Relaxed structures from a DFT study of MeSH adsorbed on Si0.5Ge0.5(100)-(2×1), with one H on each dimer atom

They can include metastable forms and reference structures, such as a clean host or a free molecule. Learned potentials proposed many of the starting structures, and made any amorphous part.

A slab (CGe28H28SSi28), relaxed in r2SCAN+rVV10 with the first 32 atoms held:
86
Lattice="11.0667 0 0 0 11.0667 0 0 0 32" pbc="T T F"
H 3.598 0.842 5.015
H 9.121 0.841 5.006
H 4.704 1.916 5.021
H 10.257 1.954 5.036
H 0.807 3.582 5.037
H 6.372 3.599 5.017
H 1.93 4.685 5.029
H 7.483 4.721 5.046
H 9.133 6.326 5.044
H 3.584 6.371 5
H 4.724 7.489 5.036
H 10.237 7.505 5.044
H 0.831 9.102 5.049
H 6.342 9.119 5.042
H 1.928 10.234 5.017
H 7.467 10.225 5.018
Ge 2.767 0 5.959
Ge 8.3 0 5.959
Si 0 2.767 5.959
Ge 5.533 2.767 5.959
Ge 2.767 5.533 5.959
Si 8.3 5.533 5.959
Si 0 8.3 5.959
Si 5.533 8.3 5.959
Si 1.383 1.383 7.343
Ge 6.917 1.383 7.343
Si 4.15 4.15 7.343
Ge 9.683 4.15 7.343
Si 1.383 6.917 7.343
Si 6.917 6.917 7.343
Ge 4.15 9.683 7.343
Ge 9.683 9.683 7.343
Si 2.725 2.808 8.675
Si 0.052 5.513 8.702
Ge 5.532 5.534 8.721
Ge 2.753 8.276 8.741
Si 8.259 8.303 8.689
Si 5.549 11.048 8.714
Ge 11.064 0.045 8.76
Ge 8.331 2.74 8.787
Ge 4.119 1.386 9.986
Ge 9.668 6.901 9.985
Si 1.37 4.13 10.137
Si 6.931 4.163 10.06
Si 1.395 9.699 10.055
Si 9.715 1.399 10.228
Ge 4.16 6.917 10.223
Ge 6.905 9.666 10.168
Ge 5.533 2.777 11.37
Si 8.282 5.543 11.351
Ge 11.055 8.322 11.366
Si 2.769 11.055 11.35
Si 0.037 2.766 11.576
Ge 2.729 5.492 11.626
Si 5.535 8.305 11.638
Ge 8.339 11.059 11.633
Si 1.458 1.286 12.812
Ge 9.633 4.239 12.846
Si 6.991 6.839 12.833
Si 4.08 9.775 12.834
Ge 6.829 1.436 12.931
Ge 1.285 6.987 12.941
Si 9.779 9.61 12.909
Ge 4.225 4.074 12.962
Si 4.996 0.452 14.109
Ge 3.254 2.164 14.146
Si 6.08 5.077 14.107
Si 10.51 6.055 14.134
Ge 8.791 7.788 14.116
Ge 2.26 8.89 14.124
Si 0.503 10.6 14.066
Ge 7.783 3.319 14.155
H 5.346 0.037 15.499
H 5.774 5.5 15.505
H 10.824 5.652 15.535
H 8.361 8.155 15.544
H 0.162 11.015 15.459
H 2.82 2.479 15.586
H 8.19 2.984 15.6
H 2.659 8.577 15.575
H 2.315 4.869 15.682
H 3.51 6.179 15.912
C 2.817 5.505 16.412
H 4.543 3.927 16.871
H 2.066 6.099 16.931
S 3.653 4.523 17.682

A slab (CGe28H28SSi28), relaxed in r2SCAN+rVV10 with the first 32 atoms held:
86
Lattice="11.0667 0 0 0 11.0667 0 0 0 32" pbc="T T F"
H 3.598 0.842 5.015
H 9.121 0.841 5.006
H 4.704 1.916 5.021
H 10.257 1.954 5.036
H 0.807 3.582 5.037
H 6.372 3.599 5.017
H 1.93 4.685 5.029
H 7.483 4.721 5.046
H 9.133 6.326 5.044
H 3.584 6.371 5
H 4.724 7.489 5.036
H 10.237 7.505 5.044
H 0.831 9.102 5.049
H 6.342 9.119 5.042
H 1.928 10.234 5.017
H 7.467 10.225 5.018
Ge 2.767 0 5.959
Ge 8.3 0 5.959
Si 0 2.767 5.959
Ge 5.533 2.767 5.959
Ge 2.767 5.533 5.959
Si 8.3 5.533 5.959
Si 0 8.3 5.959
Si 5.533 8.3 5.959
Si 1.383 1.383 7.343
Ge 6.917 1.383 7.343
Si 4.15 4.15 7.343
Ge 9.683 4.15 7.343
Si 1.383 6.917 7.343
Si 6.917 6.917 7.343
Ge 4.15 9.683 7.343
Ge 9.683 9.683 7.343
Si 2.725 2.808 8.675
Si 0.052 5.513 8.702
Ge 5.533 5.534 8.721
Ge 2.753 8.277 8.741
Si 8.259 8.303 8.689
Si 5.549 11.048 8.714
Ge 11.064 0.045 8.761
Ge 8.332 2.74 8.786
Ge 4.119 1.386 9.985
Ge 9.668 6.901 9.985
Si 1.369 4.13 10.136
Si 6.932 4.163 10.059
Si 1.396 9.699 10.055
Si 9.715 1.399 10.228
Ge 4.161 6.918 10.223
Ge 6.905 9.666 10.168
Ge 5.535 2.776 11.368
Si 8.282 5.543 11.351
Ge 11.055 8.323 11.366
Si 2.769 11.056 11.351
Si 0.038 2.765 11.576
Ge 2.73 5.492 11.623
Si 5.535 8.306 11.639
Ge 8.339 11.059 11.633
Si 1.459 1.288 12.814
Ge 9.633 4.239 12.846
Si 6.992 6.84 12.835
Si 4.08 9.777 12.835
Ge 6.828 1.435 12.932
Ge 1.287 6.987 12.938
Si 9.779 9.609 12.91
Ge 4.225 4.072 12.957
Si 4.993 0.456 14.111
Ge 3.252 2.169 14.149
Si 6.079 5.074 14.103
Si 10.515 6.053 14.134
Ge 8.794 7.786 14.118
Ge 2.26 8.89 14.123
Si 0.504 10.6 14.067
Ge 7.783 3.319 14.155
H 5.345 0.039 15.5
H 5.77 5.498 15.502
H 10.835 5.648 15.534
H 8.365 8.153 15.546
H 0.162 11.013 15.46
H 2.825 2.501 15.587
H 8.189 2.985 15.6
H 2.547 5.016 15.606
H 2.657 8.576 15.574
H 3.584 6.34 16.213
C 2.884 5.556 16.493
H 4.665 4.051 16.98
H 2.019 6.012 16.972
S 3.609 4.435 17.716

A slab (CGe28H28SSi28), relaxed in r2SCAN+rVV10 with the first 32 atoms held:
86
Lattice="11.0667 0 0 0 11.0667 0 0 0 32" pbc="T T F"
H 3.598 0.842 5.015
H 9.121 0.841 5.006
H 4.704 1.916 5.021
H 10.257 1.954 5.036
H 0.807 3.582 5.037
H 6.372 3.599 5.017
H 1.93 4.685 5.029
H 7.483 4.721 5.046
H 9.133 6.326 5.044
H 3.584 6.371 5
H 4.724 7.489 5.036
H 10.237 7.505 5.044
H 0.831 9.102 5.049
H 6.342 9.119 5.042
H 1.928 10.234 5.017
H 7.467 10.225 5.018
Ge 2.767 0 5.959
Ge 8.3 0 5.959
Si 0 2.767 5.959
Ge 5.533 2.767 5.959
Ge 2.767 5.533 5.959
Si 8.3 5.533 5.959
Si 0 8.3 5.959
Si 5.533 8.3 5.959
Si 1.383 1.383 7.343
Ge 6.917 1.383 7.343
Si 4.15 4.15 7.343
Ge 9.683 4.15 7.343
Si 1.383 6.917 7.343
Si 6.917 6.917 7.343
Ge 4.15 9.683 7.343
Ge 9.683 9.683 7.343
Si 2.725 2.807 8.675
Si 0.051 5.512 8.703
Ge 5.533 5.533 8.721
Ge 2.754 8.277 8.742
Si 8.258 8.303 8.688
Si 5.55 11.047 8.715
Ge 11.064 0.045 8.76
Ge 8.332 2.74 8.787
Ge 4.118 1.384 9.985
Ge 9.666 6.9 9.984
Si 1.369 4.128 10.136
Si 6.933 4.163 10.06
Si 1.395 9.701 10.055
Si 9.715 1.398 10.229
Ge 4.163 6.919 10.222
Ge 6.905 9.666 10.169
Ge 5.534 2.776 11.367
Si 8.282 5.543 11.354
Ge 11.051 8.325 11.36
Si 2.77 11.055 11.354
Si 0.039 2.764 11.578
Ge 2.729 5.494 11.619
Si 5.536 8.306 11.641
Ge 8.34 11.057 11.635
Si 1.458 1.284 12.818
Ge 9.636 4.238 12.848
Si 6.993 6.839 12.839
Si 4.078 9.773 12.838
Ge 6.828 1.435 12.931
Ge 1.287 6.993 12.927
Si 9.781 9.608 12.911
Ge 4.224 4.076 12.955
Si 4.995 0.452 14.111
Ge 3.257 2.171 14.145
Si 6.079 5.071 14.105
Si 10.524 6.052 14.131
Ge 8.799 7.783 14.119
Ge 2.265 8.88 14.132
Si 0.509 10.592 14.07
Ge 7.785 3.317 14.154
H 5.346 0.04 15.502
H 5.763 5.484 15.505
H 10.856 5.653 15.53
H 8.371 8.15 15.549
H 0.162 11.009 15.461
H 2.82 2.499 15.581
H 8.189 2.983 15.599
H 2.666 8.539 15.576
H 2.794 5.951 15.652
H 3.619 4.699 16.623
C 2.994 5.588 16.661
H 4.851 7.05 16.953
H 2.046 5.333 17.133
S 3.742 6.877 17.691
